Relaxed surfaces of Ba3Sn2 (P4/mbm)

Miller indices refer to the conventional cell with roughly a = 8.8 Å, c = 5.3 Å. A slab's termination, or an adsorbate's site, needn't be the most stable one. Unless it was free, the lattice is the bulk crystal's, which may come from another functional.

A (201) slab (18 Ba and 12 Sn atoms, net moment 6.7 μB), relaxed in r2SCAN+rVV10:
30
Lattice="8.9931 0 0 0 13.7854 0 0 0 24.189" pbc="T T F"
Sn 5.686 4.531 8.099
Sn 7.804 11.424 8.099
Ba 6.107 0.975 8.305
Ba 7.383 7.868 8.305
Ba 0.1 3.838 8.587
Ba 4.397 10.731 8.587
Sn 3.485 3.183 9.402
Ba 3.102 6.803 9.418
Sn 1.011 10.076 9.402
Ba 1.394 13.695 9.418
Sn 7.976 1.76 11.236
Sn 5.514 8.653 11.236
Ba 6.061 4.969 11.639
Ba 7.429 11.861 11.639
Ba 4.497 1.026 12.094
Ba 0 7.919 12.094
Ba 1.564 3.976 12.55
Ba 2.932 10.869 12.55
Sn 1.017 0.292 12.953
Sn 3.479 7.185 12.953
Ba 7.599 2.142 14.77
Sn 7.982 5.762 14.787
Ba 5.891 9.035 14.77
Sn 5.508 12.654 14.787
Ba 4.596 5.106 15.602
Ba 8.893 11.999 15.602
Ba 2.886 1.077 15.884
Ba 1.61 7.97 15.884
Sn 1.19 4.414 16.09
Sn 3.307 11.306 16.09

A (301) slab (24 Ba and 16 Sn atoms, net moment 6.4 μB), relaxed in r2SCAN+rVV10:
40
Lattice="8.9931 0 0 0 18.0691 0 0 0 26.7003" pbc="T T F"
Sn 5.698 13.744 8.288
Ba 0.061 13.681 8.735
Ba 6.112 10.396 8.949
Ba 3.676 16.526 8.86
Sn 7.788 7.211 9.444
Sn 3.377 12.885 9.608
Ba 4.355 6.596 10.009
Ba 1.337 9.741 10.24
Ba 7.357 3.772 10.329
Sn 5.585 0.694 10.639
Sn 0.984 6.167 10.995
Ba 8.913 17.869 11.342
Ba 3.004 3.034 11.64
Sn 7.929 11.911 11.637
Ba 6.002 15.122 11.606
Sn 3.422 17.586 12.284
Ba 4.443 11.32 12.614
Ba 1.539 14.321 12.617
Ba 7.396 8.364 12.82
Sn 5.467 5.158 13.05
Sn 0.971 10.783 13.65
Ba 2.9 7.577 13.88
Ba 6.035 1.62 14.083
Ba 8.94 4.621 14.086
Sn 7.919 16.424 14.416
Ba 1.506 0.82 15.095
Sn 3.433 4.03 15.063
Ba 7.5 12.907 15.06
Ba 4.417 16.141 15.358
Sn 5.481 9.774 15.706
Sn 1.089 15.248 16.062
Ba 2.861 12.17 16.371
Ba 5.833 6.2 16.461
Ba 8.852 9.346 16.691
Sn 7.874 3.056 17.093
Sn 3.291 8.73 17.257
Ba 1.615 5.545 17.752
Ba 8.172 17.484 17.84
Ba 4.557 2.261 17.965
Sn 1.201 2.198 18.413

A (101) slab (18 Ba and 12 Sn atoms, net moment 0.9 μB), relaxed in r2SCAN+rVV10 with the first 12 atoms held:
30
Lattice="8.9931 0 0 0 10.4003 0 0 0 29.1157" pbc="T T F"
Ba 2.989 5.239 12.181
Sn 7.955 10.034 12.417
Ba 4.497 9.136 12.938
Sn 1.038 8.239 13.46
Ba 6.004 2.633 13.696
Ba 1.507 1.351 14.44
Sn 5.534 6.145 14.676
Ba 0 5.248 15.197
Sn 3.459 4.351 15.718
Ba 7.486 9.145 15.954
Ba 2.989 7.863 16.699
Sn 7.955 2.257 16.934
Ba 4.641 5.81 8.141
Sn 7.946 7.549 8.228
Sn 1.094 6.005 9.016
Ba 6.068 0.01 9.374
Ba 1.533 9.287 10.114
Ba 0.124 2.824 10.226
Sn 5.618 3.398 10.271
Sn 3.451 1.706 11.145
Ba 7.382 6.462 11.604
Ba 4.501 1.284 17.3
Sn 1.012 0.387 18.124
Ba 5.876 5.25 18.172
Ba 1.761 3.947 18.786
Sn 5.582 8.755 19.24
Ba 8.931 7.823 19.961
Sn 3.368 7.061 20.119
Ba 7.345 1.313 20.205
Ba 3.041 0.003 20.961

A (211) slab (48 Ba and 32 Sn atoms, net moment 6.3 μB), relaxed in r2SCAN+rVV10:
80
Lattice="13.7854 0 0 -5.8668 19.2344 0 0 0 28.5473" pbc="T T F"
Ba 7.771 19.166 7.95
Ba 0.433 8.679 8.915
Ba 3.997 18.146 9.08
Sn 10.517 8.797 9.188
Sn 0.432 18.409 9.175
Sn 8.529 13.809 9.337
Sn 4.609 4.237 9.374
Ba 10.785 5.394 9.424
Ba 0.85 15.035 9.441
Ba 6.856 7.001 9.59
Ba 4.989 13.338 9.681
Sn 7.132 16.291 9.684
Ba -2.975 16.586 9.676
Ba 1.079 3.747 9.825
Sn 11.572 1.934 9.864
Sn 3.266 6.65 9.878
Ba 7.822 2.42 10.022
Sn 1.682 11.725 10.046
Ba -1.983 12.059 10.011
Ba 3.891 1.077 10.873
Ba 8.062 10.722 10.986
Ba 3.982 9.648 12.084
Sn 0.383 10.174 12.148
Ba 0.017 0.035 12.179
Sn 10.169 0.572 12.151
Sn 8.599 5.353 12.221
Sn -1.242 14.955 12.296
Ba 5.005 16.262 12.621
Ba 1.001 6.638 12.662
Ba 10.89 8.217 12.727
Ba 1.013 17.854 12.703
Ba 8.904 14.589 12.84
Ba 4.976 4.965 12.893
Sn 7.199 7.859 13.026
Sn 5.717 12.681 13.093
Sn -2.647 17.467 13.095
Sn 1.714 3.108 13.205
Ba 11.839 3.631 13.207
Ba 2.056 13.292 13.278
Ba 7.923 2.429 14.28
Ba -1.911 12.019 14.267
Ba 3.955 1.156 15.269
Ba 7.957 10.817 15.34
Sn 4.297 11.34 15.342
Sn 0.294 1.767 15.455
Sn -1.188 6.589 15.521
Sn 2.791 16.215 15.453
Ba 1.035 9.483 15.655
Ba 5.026 19.094 15.707
Ba 8.907 6.231 15.82
Ba -0.869 15.828 15.845
Ba 5.011 7.81 15.885
Ba -4.86 17.421 15.926
Sn -2.588 9.095 16.326
Sn 1.386 18.727 16.252
Sn 5.628 4.274 16.399
Sn -4.158 13.876 16.396
Ba 5.994 14.413 16.368
Ba 2.029 4.8 16.463
Ba 11.735 3.726 17.561
Ba 2.12 13.371 17.675
Ba 7.994 2.389 18.536
Sn 4.33 2.723 18.501
Ba -1.811 12.028 18.525
Sn 2.745 7.798 18.669
Ba 4.932 10.701 18.722
Sn 8.225 12.514 18.684
Ba 1.023 1.11 18.866
Ba 3.12 17.096 18.872
Sn 6.798 17.391 18.863
Ba -0.845 7.447 18.957
Ba 9.012 9.054 19.123
Ba -0.705 18.648 19.106
Sn 11.267 0.639 19.211
Sn 1.402 10.211 19.173
Sn 9.28 5.65 19.36
Sn -0.288 15.273 19.372
Ba -3.852 15.537 19.468
Ba 5.578 5.769 19.632
Ba 6.159 14.516 20.597

A (102) slab (30 Ba and 20 Sn atoms, net moment 2.9 μB), relaxed in r2SCAN+rVV10 with the first 18 atoms held:
50
Lattice="8.9931 0 0 0 18.7295 0 0 0 28.2108" pbc="T T F"
Ba 4.497 15.868 11.952
Sn 1.038 14.872 12.241
Ba 7.486 5.056 12.372
Ba 2.989 3.633 12.786
Sn 5.534 12.547 12.917
Ba 0 11.55 13.206
Sn 3.459 10.554 13.496
Ba 6.004 0.738 13.627
Ba 1.507 18.045 14.04
Sn 7.955 8.229 14.171
Ba 4.497 7.232 14.46
Sn 1.038 6.236 14.75
Ba 7.486 15.149 14.881
Ba 2.989 13.726 15.294
Sn 5.534 3.911 15.425
Ba 0 2.914 15.715
Sn 3.459 1.918 16.004
Ba 6.004 10.831 16.135
Ba 0.024 9.387 7.701
Sn 5.651 10.845 8.095
Sn 3.495 9.227 8.601
Ba 4.591 5.595 8.852
Ba 6.028 18.132 8.92
Sn 7.944 6.662 9.35
Ba 1.574 16.752 9.326
Sn 1.199 5.106 9.807
Ba 7.309 13.587 10.021
Ba 0.119 1.806 10.132
Ba 3.048 12.319 10.374
Sn 5.539 2.468 10.491
Sn 3.425 0.489 10.986
Ba 6.107 9.244 11.25
Ba 1.593 8.083 11.593
Sn 7.935 16.928 11.59
Ba 1.568 9.511 16.418
Sn 7.973 18.324 16.724
Ba 4.488 17.26 16.804
Ba 7.512 6.371 17.231
Sn 1.027 16.215 17.335
Ba 2.794 5.213 17.626
Sn 5.604 14.005 17.936
Ba 6.079 2.006 18.379
Sn 3.383 12.112 18.376
Ba 8.894 12.667 18.714
Ba 1.616 0.688 18.774
Sn 7.803 9.324 19.077
Sn 1.079 7.855 19.55
Ba 7.386 16.459 19.641
Ba 4.359 9.334 20.001
Ba 3.002 15.107 19.998
